Relaxed structures from a DFT study of an adlayer of EtCp on Mo(110)

They can include metastable forms and reference structures, such as a clean host or a free molecule. Learned potentials proposed many of the starting structures, and made any amorphous part.

A slab (C49H63Mo100), relaxed in rev-vdW-DF2 with the first 50 atoms held:
212
Lattice="13.6343 0 0 -4.5448 12.8545 0 0 0 27.5" pbc="T T F"
Mo 0 0 6
Mo 2.727 0 6
Mo 5.454 0 6
Mo 8.181 0 6
Mo 10.907 0 6
Mo -0.909 2.571 6
Mo 1.818 2.571 6
Mo 4.545 2.571 6
Mo 7.272 2.571 6
Mo 9.998 2.571 6
Mo -1.818 5.142 6
Mo 0.909 5.142 6
Mo 3.636 5.142 6
Mo 6.363 5.142 6
Mo 9.089 5.142 6
Mo -2.727 7.713 6
Mo 0 7.713 6
Mo 2.727 7.713 6
Mo 5.454 7.713 6
Mo 8.181 7.713 6
Mo -3.636 10.284 6
Mo -0.909 10.284 6
Mo 1.818 10.284 6
Mo 4.545 10.284 6
Mo 7.272 10.284 6
Mo 0.909 1.286 8.226
Mo 3.636 1.286 8.226
Mo 6.363 1.286 8.226
Mo 9.089 1.286 8.226
Mo 11.816 1.286 8.226
Mo 0 3.856 8.226
Mo 2.727 3.856 8.226
Mo 5.454 3.856 8.226
Mo 8.181 3.856 8.226
Mo 10.907 3.856 8.226
Mo -0.909 6.427 8.226
Mo 1.818 6.427 8.226
Mo 4.545 6.427 8.226
Mo 7.272 6.427 8.226
Mo 9.999 6.427 8.226
Mo -1.818 8.998 8.226
Mo 0.909 8.998 8.226
Mo 3.636 8.998 8.226
Mo 6.363 8.998 8.226
Mo 9.089 8.998 8.226
Mo -2.727 11.569 8.226
Mo 0 11.569 8.226
Mo 2.727 11.569 8.226
Mo 5.454 11.569 8.226
Mo 8.181 11.569 8.226
Mo 0.002 0.005 10.445
Mo 2.698 0.013 10.421
Mo 8.188 0.005 10.428
Mo 7.287 2.574 10.429
Mo 10.004 2.583 10.439
Mo 3.614 5.138 10.428
Mo 11.815 5.142 10.441
Mo 5.479 7.701 10.426
Mo 10.89 7.722 10.436
Mo -0.922 10.303 10.43
Mo 1.814 10.279 10.392
Mo 6.36 12.848 10.416
Mo 5.443 0.004 10.46
Mo -0.903 2.578 10.461
Mo 1.825 2.582 10.473
Mo 4.54 2.584 10.463
Mo 0.917 5.138 10.488
Mo 6.367 5.139 10.464
Mo 9.096 5.145 10.468
Mo -0.007 7.716 10.457
Mo 2.741 7.713 10.453
Mo 8.178 7.716 10.469
Mo -3.629 10.306 10.463
Mo 4.535 10.271 10.484
Mo 7.269 10.296 10.47
Mo 9.078 1.195 12.548
Mo 5.491 3.799 12.549
Mo -0.037 11.558 12.514
Mo 6.397 1.235 12.646
Mo 11.86 1.269 12.629
Mo -0.027 3.857 12.6
Mo 10.869 3.865 12.616
Mo 4.587 6.439 12.607
Mo 10.001 6.389 12.633
Mo 0.85 8.956 12.578
Mo 3.589 8.968 12.563
Mo 8.112 11.557 12.601
Mo 0.876 1.288 12.67
Mo 3.62 1.306 12.655
Mo 8.092 3.817 12.719
Mo -0.918 6.378 12.693
Mo 7.335 6.428 12.692
Mo 1.806 6.475 12.706
Mo 6.291 8.949 12.714
Mo -1.881 9.023 12.669
Mo 9.094 9.062 12.723
Mo 2.624 11.463 12.681
Mo 5.419 11.573 12.695
Mo 2.759 3.936 12.835
Mo -2.699 11.623 12.765
H 11.103 1.824 14.412
C 7.949 0.895 14.492
C 4.515 4.764 14.49
C -0.325 9.103 14.54
C 6.907 10.638 14.503
C -0.952 12.513 14.504
C 4.59 12.841 14.526
C 6.743 0.072 14.645
C 1.352 0.24 14.649
C 10.046 4.901 14.555
C 8.99 5.979 14.59
C 3.313 6.75 14.61
C -1.93 7.413 14.609
C 0.403 7.779 14.565
C 8.417 10.513 14.589
C 4.011 11.473 14.6
C 2.169 1.471 14.662
C 7.71 5.237 14.684
C 2.365 5.584 14.678
C 4.664 6.222 14.702
C 7.466 8.379 14.716
C 3.579 1.116 14.755
H -0.812 3.834 14.803
H 5.346 4.1 14.798
C -1.742 8.843 14.759
C 8.738 9.102 14.836
H -0.068 11.95 14.841
C 9.351 3.637 14.853
C 3.152 4.359 14.941
C -0.641 6.724 14.85
C 6.332 9.291 14.864
C 2.581 11.541 14.901
C -2.28 11.948 14.896
C 12.084 1.685 14.961
H 0.118 9.97 15.016
H 5.86 0.476 15.147
H 8.03 1.785 15.079
H 1.762 2.374 15.089
C 7.971 3.885 15.11
H 10.961 5.074 15.12
H 6.819 5.698 15.097
H 10.83 7.004 15.097
H 3.091 7.717 15.075
H 4.55 10.66 15.059
H 8.979 11.268 15.137
H 6.485 11.479 15.054
H 0.385 0.26 15.16
H 9.913 0.273 15.241
H 1.438 5.669 15.227
H 7.358 7.435 15.236
H 1.267 7.754 15.232
H 9.87 2.797 15.314
H 9.131 6.773 15.333
H 4.291 1.644 15.386
C -0.826 2.881 15.359
H 5.4 6.676 15.356
H -2.382 9.433 15.393
H 9.495 8.799 15.564
H 6.238 2.804 15.952
H 2.259 9.726 16.04
C 12.072 0.843 16.127
H 4.48 9.283 16.117
C 2.055 10.81 16.114
C -0.591 6.04 16.217
C 5.564 9.094 16.179
H 0.963 10.918 16.199
H 7.06 12.721 16.227
C 7.191 3.264 16.267
H 0.248 5.338 16.317
C -2.309 11.419 16.334
C 3.064 3.839 16.379
H -1.488 5.418 16.357
H 5.644 8.032 16.456
H -1.539 10.644 16.473
H 3.855 3.093 16.553
H 2.113 3.32 16.569
H -3.281 10.948 16.567
H 7.79 2.45 16.705
C -0.388 2.719 16.671
H 6.26 5.089 17.066
C 12.792 1.456 17.153
H 6.023 10.985 17.203
H 3.544 0.042 17.286
H 1.831 0.514 17.261
H 0.165 3.446 17.261
H 4.124 5.535 17.301
H 0.388 7.655 17.34
C 6.168 9.903 17.336
C 6.934 4.283 17.386
C 3.205 4.948 17.436
H 2.358 5.65 17.399
C -0.529 7.046 17.377
H -1.388 7.735 17.355
H 7.252 9.72 17.414
H 3.757 11.304 17.409
C 2.66 11.377 17.409
C -2.03 12.516 17.376
H 2.396 12.441 17.521
H 7.878 4.74 17.718
H 6.468 3.785 18.25
H -0.542 6.517 18.343
H 5.702 9.62 18.292
H 2.279 10.837 18.288
H 3.231 4.506 18.445
H -2.149 12.111 18.392
C 12.994 0.891 18.534
H 8.931 12.754 18.459
H 12.005 0.698 18.988
H 1.184 1.966 19.072
C 0.175 1.782 19.471
H -0.312 2.759 19.612
H 0.285 1.315 20.46

A slab (C49H63Mo100), relaxed in rev-vdW-DF2 with the first 50 atoms held:
212
Lattice="13.6343 0 0 -4.5448 12.8545 0 0 0 27.5" pbc="T T F"
Mo 0 0 6
Mo 2.727 0 6
Mo 5.454 0 6
Mo 8.181 0 6
Mo 10.907 0 6
Mo -0.909 2.571 6
Mo 1.818 2.571 6
Mo 4.545 2.571 6
Mo 7.272 2.571 6
Mo 9.998 2.571 6
Mo -1.818 5.142 6
Mo 0.909 5.142 6
Mo 3.636 5.142 6
Mo 6.363 5.142 6
Mo 9.089 5.142 6
Mo -2.727 7.713 6
Mo 0 7.713 6
Mo 2.727 7.713 6
Mo 5.454 7.713 6
Mo 8.181 7.713 6
Mo -3.636 10.284 6
Mo -0.909 10.284 6
Mo 1.818 10.284 6
Mo 4.545 10.284 6
Mo 7.272 10.284 6
Mo 0.909 1.286 8.226
Mo 3.636 1.286 8.226
Mo 6.363 1.286 8.226
Mo 9.089 1.286 8.226
Mo 11.816 1.286 8.226
Mo 0 3.856 8.226
Mo 2.727 3.856 8.226
Mo 5.454 3.856 8.226
Mo 8.181 3.856 8.226
Mo 10.907 3.856 8.226
Mo -0.909 6.427 8.226
Mo 1.818 6.427 8.226
Mo 4.545 6.427 8.226
Mo 7.272 6.427 8.226
Mo 9.999 6.427 8.226
Mo -1.818 8.998 8.226
Mo 0.909 8.998 8.226
Mo 3.636 8.998 8.226
Mo 6.363 8.998 8.226
Mo 9.089 8.998 8.226
Mo -2.727 11.569 8.226
Mo 0 11.569 8.226
Mo 2.727 11.569 8.226
Mo 5.454 11.569 8.226
Mo 8.181 11.569 8.226
Mo 2.699 0.002 10.419
Mo 7.269 2.582 10.444
Mo 10.006 2.582 10.45
Mo -1.813 5.132 10.439
Mo 3.633 5.139 10.416
Mo 6.382 5.142 10.416
Mo 2.722 7.727 10.431
Mo 5.472 7.725 10.378
Mo -0.917 10.29 10.424
Mo 1.82 10.288 10.394
Mo 5.44 0.004 10.462
Mo 8.189 0.023 10.459
Mo 10.9 0.012 10.456
Mo -0.906 2.575 10.482
Mo 1.834 2.56 10.475
Mo 4.541 2.587 10.48
Mo 0.941 5.116 10.491
Mo 9.103 5.136 10.459
Mo 0.011 7.711 10.458
Mo 8.169 7.7 10.472
Mo 10.884 7.7 10.461
Mo -3.627 10.294 10.454
Mo 4.536 10.293 10.488
Mo 7.276 10.312 10.469
Mo 9.083 12.851 10.468
Mo 4.569 6.463 12.455
Mo -0.031 11.54 12.497
Mo 9.058 1.248 12.632
Mo 0.008 3.846 12.59
Mo 5.456 3.86 12.624
Mo 8.131 3.918 12.611
Mo -0.866 6.329 12.623
Mo 7.319 6.441 12.586
Mo 10.057 6.423 12.642
Mo 0.875 8.92 12.597
Mo 3.591 8.966 12.552
Mo 8.12 11.514 12.626
Mo 0.857 1.255 12.679
Mo 3.602 1.258 12.665
Mo 6.382 1.262 12.668
Mo 11.864 1.262 12.702
Mo 10.874 3.888 12.657
Mo 1.877 6.44 12.741
Mo -1.834 9.013 12.673
Mo 6.284 8.961 12.668
Mo 9.102 9.003 12.72
Mo 2.624 11.466 12.683
Mo 5.405 11.595 12.723
Mo -2.704 11.573 12.758
Mo 2.772 3.891 12.855
C -1.895 7.292 14.439
C 4.897 5.69 14.53
C 3.644 6.495 14.548
C 7.521 8.136 14.504
C 6.894 10.397 14.489
C -0.991 12.425 14.489
C 9.051 0.037 14.585
C 7.812 0.897 14.569
H 11.147 1.803 14.58
C 9.288 3.439 14.563
C 0.445 7.723 14.576
C -0.329 9.02 14.568
C 8.404 10.316 14.596
C 4.007 11.49 14.631
C 1.308 0.123 14.659
C 2.113 1.359 14.679
C 4.497 4.26 14.663
C 2.531 5.515 14.692
C -1.747 8.719 14.738
C 2.116 12.843 14.66
C 3.53 1.026 14.76
C -0.581 6.624 14.769
H 10.816 6.837 14.822
C 8.763 8.896 14.797
C 6.346 9.025 14.78
H -0.107 11.852 14.811
H 9.502 2.406 14.853
C 10.326 4.415 14.918
H 7.492 7.099 14.883
C 2.572 11.481 14.907
C -2.31 11.843 14.887
H 11.366 4.093 15.048
C 3.077 4.193 15.035
H 5.784 6.049 15.044
H 6.426 11.21 15.043
C 12.069 1.459 15.115
H 1.698 2.251 15.118
C 8.027 4.015 15.066
H 3.609 7.442 15.095
H 0.074 9.891 15.068
H 4.574 10.704 15.118
H 0.34 0.114 15.162
H 5.751 0.332 15.151
H -0.412 3.409 15.167
H 7.136 3.416 15.237
H 5.162 3.54 15.163
H 8.935 11.068 15.179
H 9.811 0.339 15.31
H 7.808 1.739 15.261
H 1.646 5.782 15.256
H 1.295 7.713 15.27
H 4.229 1.547 15.417
H -2.404 9.217 15.434
H 9.448 8.564 15.582
C -0.704 2.485 15.678
C 9.726 5.336 15.845
C 8.368 5.085 15.959
H 4.554 9.147 16.041
H 2.262 9.611 15.96
C -0.554 5.918 16.121
C 5.586 8.759 16.07
C 2.078 10.692 16.097
C 11.915 0.49 16.179
H -1.376 5.2 16.199
H 0.355 5.311 16.249
H 5.481 7.671 16.194
H 0.991 10.817 16.22
H 6.75 12.456 16.179
C -2.326 11.282 16.311
C 2.728 3.728 16.44
H -1.549 10.512 16.428
H 10.258 6.058 16.464
H -3.293 10.799 16.54
H 3.084 2.707 16.64
H 1.635 3.703 16.555
H 6.46 5.747 16.743
C -0.323 2.111 16.955
C 7.506 5.625 17.062
H 1.786 0.34 17.305
C 12.679 0.865 17.275
C -0.649 6.889 17.309
H -1.574 7.486 17.272
H 0.197 7.595 17.33
C 6.3 9.325 17.307
H 6.332 10.425 17.288
H -1.032 12.764 17.276
H 2.953 5.698 17.384
H 7.866 6.623 17.366
H 7.34 8.968 17.361
H 3.829 11.055 17.374
C 2.736 11.181 17.398
C -2.05 12.357 17.378
C 3.315 4.665 17.508
H 4.415 4.686 17.457
H 0.33 2.666 17.626
H 2.529 12.251 17.558
H 7.15 3.686 18.009
H 5.784 9.018 18.23
C 7.526 4.685 18.281
H -0.645 6.33 18.257
H 2.347 10.625 18.264
H -2.133 11.918 18.384
H 8.931 12.079 18.409
H 3.032 4.325 18.516
C 12.801 0.089 18.557
H 8.55 4.563 18.662
H 7.272 12.505 18.802
H 6.895 5.079 19.091
H 0.689 1.285 19.567
C 13.305 0.908 19.745
H 12.655 1.778 19.929
H 13.33 0.301 20.661

A slab (C56H72Mo100), relaxed in rev-vdW-DF2 with the first 50 atoms held:
228
Lattice="13.6343 0 0 -4.5448 12.8545 0 0 0 27.5" pbc="T T F"
Mo 0 0 6
Mo 2.727 0 6
Mo 5.454 0 6
Mo 8.181 0 6
Mo 10.907 0 6
Mo -0.909 2.571 6
Mo 1.818 2.571 6
Mo 4.545 2.571 6
Mo 7.272 2.571 6
Mo 9.998 2.571 6
Mo -1.818 5.142 6
Mo 0.909 5.142 6
Mo 3.636 5.142 6
Mo 6.363 5.142 6
Mo 9.089 5.142 6
Mo -2.727 7.713 6
Mo 0 7.713 6
Mo 2.727 7.713 6
Mo 5.454 7.713 6
Mo 8.181 7.713 6
Mo -3.636 10.284 6
Mo -0.909 10.284 6
Mo 1.818 10.284 6
Mo 4.545 10.284 6
Mo 7.272 10.284 6
Mo 0.909 1.286 8.226
Mo 3.636 1.286 8.226
Mo 6.363 1.286 8.226
Mo 9.089 1.286 8.226
Mo 11.816 1.286 8.226
Mo 0 3.856 8.226
Mo 2.727 3.856 8.226
Mo 5.454 3.856 8.226
Mo 8.181 3.856 8.226
Mo 10.907 3.856 8.226
Mo -0.909 6.427 8.226
Mo 1.818 6.427 8.226
Mo 4.545 6.427 8.226
Mo 7.272 6.427 8.226
Mo 9.999 6.427 8.226
Mo -1.818 8.998 8.226
Mo 0.909 8.998 8.226
Mo 3.636 8.998 8.226
Mo 6.363 8.998 8.226
Mo 9.089 8.998 8.226
Mo -2.727 11.569 8.226
Mo 0 11.569 8.226
Mo 2.727 11.569 8.226
Mo 5.454 11.569 8.226
Mo 8.181 11.569 8.226
Mo 2.718 0.033 10.431
Mo 5.441 0.017 10.443
Mo 10.016 2.562 10.429
Mo 9.04 5.138 10.406
Mo 11.81 5.136 10.441
Mo 0.881 5.157 10.448
Mo 6.333 5.159 10.429
Mo -2.72 7.727 10.446
Mo 0.005 7.709 10.435
Mo 8.169 7.726 10.445
Mo -0.891 10.299 10.428
Mo 1.831 10.277 10.39
Mo 4.562 10.308 10.405
Mo 0.008 0.011 10.474
Mo 8.171 0.01 10.457
Mo -0.898 2.555 10.468
Mo 1.838 2.567 10.498
Mo 4.551 2.554 10.469
Mo 7.263 2.569 10.477
Mo 3.622 5.12 10.485
Mo 2.708 7.701 10.459
Mo 5.456 7.694 10.464
Mo 7.291 10.28 10.477
Mo 9.98 10.296 10.461
Mo 6.361 12.845 10.476
Mo 8.22 3.829 12.519
Mo 9.941 6.378 12.493
Mo -1.832 8.972 12.549
Mo 6.341 8.954 12.508
Mo 3.656 9.102 12.519
Mo 0.018 11.533 12.495
Mo 0.028 3.918 12.572
Mo 2.689 3.865 12.575
Mo 10.855 3.875 12.591
Mo 2.735 11.627 12.571
Mo 9.152 1.301 12.714
Mo 11.87 1.394 12.682
Mo 5.439 3.86 12.671
Mo 1.827 6.526 12.661
Mo 0.938 9.069 12.741
Mo 8.136 11.522 12.665
Mo -2.726 11.6 12.657
Mo 5.488 11.621 12.657
Mo 0.917 1.282 12.85
Mo 3.653 1.258 12.832
Mo 6.343 1.275 12.764
Mo -0.942 6.438 12.767
Mo 4.438 6.431 12.803
Mo 7.193 6.388 12.8
Mo 9.147 8.962 12.783
H -1.379 4.231 14.12
H 0.492 2.705 14.308
H 7.651 8.867 14.284
H 5.843 10.457 14.268
C 11.923 3.104 14.434
C -1.062 12.108 14.434
C 4.099 12.57 14.447
C 7.057 4.533 14.462
C 9.775 7.427 14.526
C -1.542 7.948 14.543
C -2.918 8.55 14.504
C 2.573 12.687 14.512
C -0.522 2.175 14.596
C 10.574 6.176 14.613
C 2.927 7.252 14.637
C 1.482 7.674 14.612
C 2.761 9.627 14.634
C 7.952 9.939 14.63
C 6.851 10.976 14.567
C 5.733 3.922 14.748
H 7.978 3.957 14.714
C 4.8 5.029 14.686
C 5.593 6.296 14.727
C 3.695 8.527 14.666
H -0.21 11.431 14.685
C -2.407 11.585 14.732
C -3.262 12.759 14.724
C 2.16 1.125 14.789
C 3.57 0.664 14.935
C 7.019 5.959 14.911
C -1.651 6.527 14.915
C 1.385 9.144 14.889
C 9.165 1.002 15.007
C 6.865 1.216 14.954
H 4.52 11.704 14.974
H 10.114 5.34 15.138
H 0.795 7.022 15.143
H 8.885 7.496 15.13
H -0.792 8.524 15.065
H 3.072 10.541 15.129
H 1.982 11.96 15.078
H 3.848 4.917 15.205
H 4.622 8.655 15.225
H -3.078 9.35 15.214
H -4.234 12.685 15.208
H 10.167 1.107 15.414
H 5.926 1.432 15.433
H 1.879 1.966 15.424
H 5.555 3.116 15.45
H 3.122 6.515 15.425
H 5.251 7.106 15.363
C 8.077 1.753 15.479
H -2.572 10.791 15.457
C 11.313 3.167 15.729
C 6.826 11.579 15.878
C -0.531 1.814 15.994
H 10.439 3.768 15.95
C 8.441 9.986 15.976
H 0.992 4.551 16.127
H 3.284 3.191 16.241
C 0.829 9.653 16.221
H 6.141 12.356 16.202
C -1.147 6.15 16.299
C 7.538 6.302 16.309
H -0.253 9.482 16.348
H 0.951 10.75 16.253
H 5.019 0.073 16.414
C 4.142 0.738 16.358
H -1.179 5.061 16.444
H -0.099 6.44 16.445
H 7.675 7.394 16.415
H 9.188 9.326 16.413
H 0.225 1.233 16.513
H 8.528 5.843 16.464
H 4.493 1.748 16.624
C 12.01 2.384 16.651
C 8.089 2.588 16.726
H 7.321 3.368 16.701
C 7.792 10.991 16.702
H 9.056 3.077 16.884
C 2.892 3.799 17.049
C 1.662 4.54 16.986
H 10.591 6.539 17.343
H -1.943 7.934 17.294
H -1.782 12.139 17.26
H 6.252 4.834 17.358
C 6.591 5.875 17.444
C -1.984 6.837 17.392
H 1.483 7.949 17.441
C 1.57 9.046 17.421
H 2.644 9.29 17.388
C 3.156 0.294 17.451
H 2.315 0.996 17.539
H 5.681 6.492 17.465
H 6.797 1.225 17.861
C 7.802 1.666 17.931
H 8.53 0.843 17.986
C 11.667 2.184 18.1
C 8.087 11.347 18.13
H 10.772 1.541 18.184
C 1.498 5.192 18.211
H 8.535 12.354 18.178
C 3.469 4.001 18.304
H 3.669 0.281 18.426
H 10.608 4.078 18.417
H 7.094 5.99 18.417
H -1.607 6.575 18.392
H 1.163 9.438 18.366
H 0.668 5.829 18.515
H 8.852 10.655 18.518
H 12.488 1.629 18.583
H 4.403 3.573 18.674
H 6.069 11.994 18.671
H 7.859 2.243 18.866
C 11.427 3.491 18.862
H -1.299 4.11 18.851
C 2.615 4.87 19.041
H 6.407 10.29 19.035
C 6.844 11.3 19.027
H 4.545 6.721 19.841
H 2.962 7.526 19.81
H 11.161 3.287 19.909
H 7.092 11.576 20.062
C 2.879 5.423 20.402
C 3.577 6.797 20.358
H 3.507 4.721 20.977
H 1.93 5.528 20.956
H 3.754 7.187 21.372

A slab (C56H72Mo100), relaxed in rev-vdW-DF2 with the first 50 atoms held:
228
Lattice="13.6343 0 0 -4.5448 12.8545 0 0 0 27.5" pbc="T T F"
Mo 0 0 6
Mo 2.727 0 6
Mo 5.454 0 6
Mo 8.181 0 6
Mo 10.907 0 6
Mo -0.909 2.571 6
Mo 1.818 2.571 6
Mo 4.545 2.571 6
Mo 7.272 2.571 6
Mo 9.998 2.571 6
Mo -1.818 5.142 6
Mo 0.909 5.142 6
Mo 3.636 5.142 6
Mo 6.363 5.142 6
Mo 9.089 5.142 6
Mo -2.727 7.713 6
Mo 0 7.713 6
Mo 2.727 7.713 6
Mo 5.454 7.713 6
Mo 8.181 7.713 6
Mo -3.636 10.284 6
Mo -0.909 10.284 6
Mo 1.818 10.284 6
Mo 4.545 10.284 6
Mo 7.272 10.284 6
Mo 0.909 1.286 8.226
Mo 3.636 1.286 8.226
Mo 6.363 1.286 8.226
Mo 9.089 1.286 8.226
Mo 11.816 1.286 8.226
Mo 0 3.856 8.226
Mo 2.727 3.856 8.226
Mo 5.454 3.856 8.226
Mo 8.181 3.856 8.226
Mo 10.907 3.856 8.226
Mo -0.909 6.427 8.226
Mo 1.818 6.427 8.226
Mo 4.545 6.427 8.226
Mo 7.272 6.427 8.226
Mo 9.999 6.427 8.226
Mo -1.818 8.998 8.226
Mo 0.909 8.998 8.226
Mo 3.636 8.998 8.226
Mo 6.363 8.998 8.226
Mo 9.089 8.998 8.226
Mo -2.727 11.569 8.226
Mo 0 11.569 8.226
Mo 2.727 11.569 8.226
Mo 5.454 11.569 8.226
Mo 8.181 11.569 8.226
Mo 2.709 0.026 10.426
Mo 5.439 0.01 10.434
Mo 4.539 2.539 10.428
Mo 10.014 2.564 10.427
Mo 9.044 5.138 10.411
Mo 11.8 5.146 10.442
Mo 0.878 5.159 10.446
Mo 6.329 5.159 10.447
Mo 0.004 7.712 10.43
Mo 8.184 7.733 10.438
Mo -0.891 10.302 10.43
Mo 1.847 10.275 10.4
Mo 4.566 10.299 10.417
Mo 0.004 0.016 10.474
Mo 8.172 0 10.467
Mo -0.903 2.559 10.465
Mo 1.832 2.57 10.488
Mo 7.266 2.566 10.459
Mo 3.625 5.13 10.501
Mo -2.721 7.731 10.451
Mo 2.731 7.695 10.48
Mo 5.462 7.688 10.471
Mo 7.295 10.286 10.48
Mo 9.982 10.299 10.47
Mo 6.356 12.844 10.477
Mo 8.186 3.8 12.521
Mo 9.948 6.383 12.541
Mo 6.35 8.919 12.511
Mo 0.014 11.544 12.5
Mo 0.006 3.932 12.563
Mo 2.692 3.857 12.566
Mo 5.419 3.906 12.559
Mo 10.849 3.882 12.584
Mo 1.826 6.5 12.648
Mo -1.827 8.976 12.558
Mo 3.681 9.035 12.554
Mo 2.735 11.624 12.576
Mo 6.317 1.28 12.71
Mo 9.146 1.302 12.729
Mo 11.849 1.395 12.683
Mo 7.234 6.398 12.689
Mo 0.947 9.076 12.707
Mo 8.136 11.52 12.66
Mo -2.711 11.619 12.666
Mo 5.479 11.62 12.675
Mo 0.895 1.298 12.834
Mo 3.652 1.281 12.805
Mo -0.938 6.452 12.755
Mo 9.156 8.975 12.799
Mo 4.368 6.475 13.141
H -1.477 4.178 14.12
H 0.448 2.751 14.304
C 6.864 4.564 14.297
H 7.744 8.986 14.327
H 5.849 10.446 14.296
C 11.85 3.049 14.434
H 7.546 3.698 14.511
C -2.894 8.586 14.539
C -1.035 12.191 14.458
C 4.025 12.624 14.486
C 2.502 12.726 14.505
C -0.545 2.194 14.597
C 9.783 7.482 14.6
C 1.337 7.665 14.569
C -1.533 7.973 14.58
C 2.857 9.435 14.601
C 8.009 10.071 14.638
C 6.83 11.017 14.59
C 5.403 4.475 14.681
C 10.566 6.226 14.688
C 2.695 7.039 14.716
C 3.658 8.17 14.694
H -0.176 11.537 14.731
C -2.376 11.65 14.745
C -3.253 12.809 14.716
C 2.146 1.193 14.757
C 3.56 0.76 14.921
C 6.771 1.277 14.902
C 7.369 5.821 14.873
C -1.645 6.545 14.915
C 1.428 9.126 14.857
C 9.07 1.065 15.03
H 4.454 11.755 15.003
H 4.942 3.573 15.104
H 0.56 7.123 15.086
H -0.779 8.558 15.084
H 3.271 10.289 15.146
H 1.923 11.977 15.058
H 10.141 5.376 15.226
H 8.897 7.593 15.217
H -3.031 9.423 15.206
H -4.222 12.725 15.202
H 5.821 1.573 15.32
C 5.102 5.757 15.304
H 8.361 5.846 15.306
C 7.966 1.848 15.423
H 1.871 2.047 15.382
H 4.491 8.208 15.389
H 10.063 1.176 15.459
H 2.705 6.301 15.523
C 6.292 6.506 15.491
H -2.528 10.868 15.487
C 11.235 3.082 15.73
H 10.324 3.627 15.945
H 2.482 4.266 15.942
C 6.786 11.637 15.891
C -0.533 1.832 15.993
H 4.287 5.844 16.014
C 8.529 10.185 15.969
H 6.201 8.608 16.053
C -1.033 6.002 16.199
H 0.067 6.008 16.216
C 0.899 9.688 16.176
H 1.166 10.758 16.233
H 6.052 12.367 16.218
C 4.099 0.951 16.344
H -1.304 4.941 16.293
H -0.2 9.665 16.26
H 9.319 9.581 16.408
H 5.002 0.331 16.469
H 0.255 1.294 16.51
H 4.382 2.001 16.533
H 6.941 3.364 16.545
C 6.461 7.622 16.483
C 7.879 2.791 16.596
H 8.693 3.527 16.636
C 11.982 2.351 16.655
H 7.531 7.703 16.733
C 7.818 11.141 16.699
C 2.494 4.149 17.03
H -1.829 12.387 17.302
C 3.107 0.552 17.449
C -1.562 6.76 17.426
H -1.336 7.835 17.362
H 1.278 7.902 17.397
C 1.515 8.976 17.391
H 2.611 9.075 17.389
H 2.268 1.259 17.509
H 0.302 3.971 17.499
H 10.978 6.653 17.516
H 4.664 4.175 17.572
H 4.576 7.405 17.599
C 5.662 7.411 17.776
H 7.011 1.269 17.899
C 7.866 1.961 17.894
C 1.328 3.968 17.855
C 3.618 4.081 17.865
H 8.785 1.368 18
C 11.68 2.158 18.114
C 8.124 11.528 18.117
H 8.498 12.566 18.148
H 10.954 1.335 18.234
H 5.918 6.449 18.245
H 10.24 3.799 18.34
H -1.101 6.375 18.348
H 1.139 9.412 18.33
H 3.618 0.585 18.424
H 5.883 8.214 18.493
H 8.952 10.9 18.484
H 12.602 1.825 18.618
H 6.064 11.987 18.701
H 7.775 2.623 18.768
C 11.148 3.407 18.822
H 11.902 4.207 18.821
H 6.589 10.346 19.119
C 6.92 11.393 19.056
C 1.751 3.787 19.175
C 3.172 3.856 19.2
H 10.897 3.181 19.868
H 1.111 3.636 20.046
H 5.05 3.444 20.131
H 7.169 11.735 20.071
C 4.044 3.804 20.411
H 4.607 5.916 20.417
H 3.638 3.079 21.138
C 4.18 5.173 21.106
H 3.194 5.544 21.423
H 4.828 5.109 21.994
